Relaxed crystal structures

Zr2O(PO4)2 (C2/m), relaxed in r2SCAN:
{"group": "C2/m", "cell": {"a": 13.786, "b": 6.624, "c": 10.148, "beta": 131.63}, "sites": [["Zr", "4i", 0.0569, 0, 0.4021], ["Zr", "4i", 0.3157, 0, 0.8643], ["P", "4i", 0.1702, 0, 0.0422], ["P", "4i", 0.4072, 0, 0.6648], ["O", "4i", 0.0341, 0, 0.8576], ["O", "4i", 0.1138, 0, 0.656], ["O", "4i", 0.2673, 0, 0.5972], ["O", "4i", 0.2727, 0, 0.0243], ["O", "4i", 0.4842, 0, 0.8661], ["O", "8j", 0.0701, 0.3116, 0.3953], ["O", "8j", 0.1851, 0.1892, 0.1409]]}

Ti2O(PO4)2 (C2/m), relaxed in r2SCAN:
{"group": "C2/m", "cell": {"a": 13.133, "b": 6.316, "c": 9.648, "beta": 131.81}, "sites": [["Ti", "4i", 0.0533, 0, 0.4053], ["Ti", "4i", 0.3164, 0, 0.8605], ["P", "4i", 0.1685, 0, 0.039], ["P", "4i", 0.4074, 0, 0.6577], ["O", "4i", 0.0249, 0, 0.8448], ["O", "4i", 0.1143, 0, 0.659], ["O", "4i", 0.2616, 0, 0.5888], ["O", "4i", 0.2765, 0, 0.0218], ["O", "4i", 0.4851, 0, 0.8687], ["O", "8j", 0.0665, 0.3049, 0.4051], ["O", "8j", 0.1841, 0.1972, 0.1443]]}

Zr2O(AsO4)2 (C2/m), relaxed in r2SCAN:
{"group": "C2/m", "cell": {"a": 14.041, "b": 6.865, "c": 10.426, "beta": 132.27}, "sites": [["Zr", "4i", 0.0556, 0, 0.4054], ["Zr", "4i", 0.3152, 0, 0.8599], ["As", "4i", 0.1706, 0, 0.0437], ["As", "4i", 0.4125, 0, 0.6625], ["O", "4i", 0.0223, 0, 0.8444], ["O", "4i", 0.1144, 0, 0.6564], ["O", "4i", 0.2626, 0, 0.5945], ["O", "4i", 0.2818, 0, 0.0265], ["O", "4i", 0.4868, 0, 0.8753], ["O", "8j", 0.0639, 0.3019, 0.4031], ["O", "8j", 0.1868, 0.1997, 0.1491]]}

Hf2O(PO4)2 (C2/m), relaxed in r2SCAN:
{"group": "C2/m", "cell": {"a": 13.692, "b": 6.59, "c": 10.075, "beta": 131.69}, "sites": [["Hf", "4i", 0.0571, 0, 0.4028], ["Hf", "4i", 0.3158, 0, 0.8649], ["P", "4i", 0.1698, 0, 0.0427], ["P", "4i", 0.4075, 0, 0.6639], ["O", "4i", 0.0327, 0, 0.8566], ["O", "4i", 0.1142, 0, 0.6565], ["O", "4i", 0.2667, 0, 0.5963], ["O", "4i", 0.2732, 0, 0.025], ["O", "4i", 0.4847, 0, 0.8668], ["O", "8j", 0.0696, 0.3108, 0.3965], ["O", "8j", 0.1849, 0.1899, 0.1422]]}

Sn2O(PO4)2 (C2/m), relaxed in r2SCAN:
{"group": "C2/m", "cell": {"a": 13.351, "b": 6.47, "c": 10.212, "beta": 133.19}, "sites": [["Sn", "4i", 0.0533, 0, 0.4001], ["Sn", "4i", 0.326, 0, 0.8888], ["P", "4i", 0.1645, 0, 0.0393], ["P", "4i", 0.4062, 0, 0.6454], ["O", "4i", 0.0225, 0, 0.8491], ["O", "4i", 0.1264, 0, 0.6532], ["O", "4i", 0.2515, 0, 0.5211], ["O", "4i", 0.279, 0, 0.038], ["O", "4i", 0.4621, 0, 0.8446], ["O", "8j", 0.0409, 0.312, 0.3787], ["O", "8j", 0.1784, 0.1908, 0.1398]]}

Ti2O(PO4)2 (C2/m), relaxed in r2SCAN:
{"group": "C2/m", "cell": {"a": 12.963, "b": 6.349, "c": 9.83, "beta": 132.54}, "sites": [["Ti", "4i", 0.0569, 0, 0.4046], ["Ti", "4i", 0.3147, 0, 0.8705], ["P", "4i", 0.1688, 0, 0.0406], ["P", "4i", 0.406, 0, 0.6459], ["O", "4i", 0.0262, 0, 0.8436], ["O", "4i", 0.1245, 0, 0.6588], ["O", "4i", 0.2456, 0, 0.52], ["O", "4i", 0.2834, 0, 0.031], ["O", "4i", 0.4618, 0, 0.8456], ["O", "8j", 0.0488, 0.3051, 0.3912], ["O", "8j", 0.1829, 0.1972, 0.1403]]}
